Relaxed structures: C2/c BiO2(100) on R-3c Ga2O3(01-12)

1 cell of BiO2(100) on 1 of Ga2O3(01-12), with [010] along [2-1-10]; the film is strained by −3.5% and −4.4% in the plane and +3.0% along its normal. The learned potential PET-MAD placed the film on the substrate, for up to three pairs of terminations. DFT then relaxed up to 6 Å on each side of the interface, with the rest of the substrate held and the rest of the film rigid, and the same atoms of each slab alone.

The interface (16 Bi, 20 Ga and 62 O atoms), relaxed in r2SCAN+rVV10:
98
Lattice="4.9855 0 0 0 5.3197 0 0 0 56" pbc="T T F"
O 1.763 0.865 7.462
O 0.734 3.525 7.463
Ga 2.32 2.64 7.888
Ga 0.178 5.299 7.887
O 4.029 1.434 8.451
O 3.454 4.095 8.451
Ga 2.539 0.275 9.263
Ga 4.943 2.933 9.263
O 1.713 2.186 9.695
O 0.785 4.846 9.694
O 3.261 0.429 11.048
O 4.22 3.087 11.048
Ga 2.491 2.326 11.419
Ga 0.003 4.985 11.418
O 0.98 1.133 12.176
O 1.513 3.793 12.176
Ga 0 2.605 12.941
Ga 2.493 5.265 12.941
O 3.249 1.842 13.278
O 4.229 4.502 13.278
O 1.736 0.101 14.706
O 0.756 2.76 14.706
Ga 2.493 1.997 15.043
Ga 0 4.657 15.043
O 4.005 0.809 15.807
O 3.473 3.469 15.807
Ga 0 2.281 16.572
Ga 2.493 4.941 16.572
O 1.736 1.518 16.909
O 0.756 4.178 16.909
O 4.229 2.437 18.337
O 3.249 5.097 18.337
Ga 2.493 1.674 18.674
Ga 0 4.333 18.674
O 0.979 0.483 19.415
O 1.518 3.144 19.416
Ga 4.971 1.932 20.181
Ga 2.503 4.611 20.175
O 4.235 3.861 20.538
O 3.245 1.189 20.581
O 0.721 2.081 21.909
O 1.791 4.732 21.913
Ga 0.066 3.988 22.248
Ga 2.416 1.325 22.344
O 3.479 2.749 23.152
O 4.062 0.055 23.261
Ga 4.982 1.725 23.912
Ga 2.532 4.29 23.858
O 0.851 3.425 24.012
O 1.643 0.744 24.088
Bi 0.141 4.749 25.644
O 4.417 1.627 25.868
O 2.992 4.146 25.868
O 1.681 0.806 27.226
O 0.691 3.589 27.488
Bi 4.978 1.749 27.941
Bi 2.513 4.404 27.985
O 3.283 2.67 28.739
O 4.149 0.059 28.779
O 0.737 2.133 29.888
O 1.751 4.807 29.903
Bi 2.455 1.336 30.987
Bi 0.036 3.996 30.987
O 0.8 0.488 32.121
O 1.695 3.152 32.115
O 4.145 2.645 33.147
O 3.334 5.303 33.144
Bi 4.984 0.945 34.004
Bi 2.492 3.606 34.005
O 1.648 1.908 34.863
O 0.842 4.57 34.865
O 4.183 1.406 35.888
O 3.294 4.063 35.888
Bi 2.529 0.553 37.019
Bi 4.948 3.213 37.019
O 4.187 5.029 38.147
O 3.293 2.365 38.153
O 0.841 1.86 39.176
O 1.652 4.522 39.179
Bi 4.985 0.163 40.037
Bi 2.491 2.821 40.036
O 3.335 1.127 40.897
O 4.141 3.785 40.895
O 0.801 0.62 41.92
O 1.69 3.283 41.92
Bi 0.036 2.43 43.051
Bi 2.455 5.09 43.051
O 1.729 1.616 44.194
O 0.764 4.283 44.168
O 3.312 3.79 45.133
O 4.225 1.206 45.241
Bi 4.925 4.752 46.039
Bi 2.519 2.095 46.065
O 1.754 0.273 46.763
O 0.915 3.143 46.949
O 3.232 2.543 47.948
O 4.218 5.151 47.946
Bi 2.35 4.364 48.495

The strained slab of C2/c BiO2(100) alone (16 Bi and 32 O atoms), relaxed in r2SCAN+rVV10:
48
Lattice="4.9855 0 0 0 5.3197 0 0 0 36" pbc="T T F"
Bi 0.145 4.759 6.546
O 4.248 1.256 7.085
O 3.281 3.958 7.098
O 1.568 0.638 8.081
O 0.765 3.507 8.252
Bi 4.959 1.708 8.958
Bi 2.558 4.362 8.988
O 3.266 2.602 9.797
O 4.17 0.009 9.88
O 0.776 2.178 10.828
O 1.731 4.833 10.859
Bi 2.461 1.356 11.967
Bi 0.042 4.016 11.967
O 0.806 0.508 13.1
O 1.7 3.172 13.095
O 3.339 0.004 14.124
O 4.151 2.665 14.127
Bi 0.004 0.964 14.984
Bi 2.498 3.626 14.985
O 1.654 1.928 15.843
O 0.848 4.589 15.845
O 4.188 1.426 16.868
O 3.3 4.083 16.868
Bi 2.535 0.573 17.999
Bi 4.953 3.233 17.999
O 3.298 2.385 19.133
O 4.193 5.048 19.127
O 0.847 1.88 20.156
O 1.658 4.541 20.159
Bi 0.005 0.183 21.017
Bi 2.497 2.841 21.016
O 3.341 1.146 21.877
O 4.146 3.805 21.875
O 0.807 0.64 22.9
O 1.696 3.302 22.9
Bi 0.042 2.45 24.031
Bi 2.461 5.109 24.031
O 0.77 4.303 25.148
O 1.735 1.635 25.174
O 3.318 3.809 26.112
O 4.23 1.225 26.221
Bi 2.524 2.115 27.045
Bi 4.931 4.772 27.019
O 1.76 0.293 27.743
O 0.921 3.162 27.928
O 3.237 2.563 28.928
O 4.224 5.17 28.926
Bi 2.356 4.384 29.475
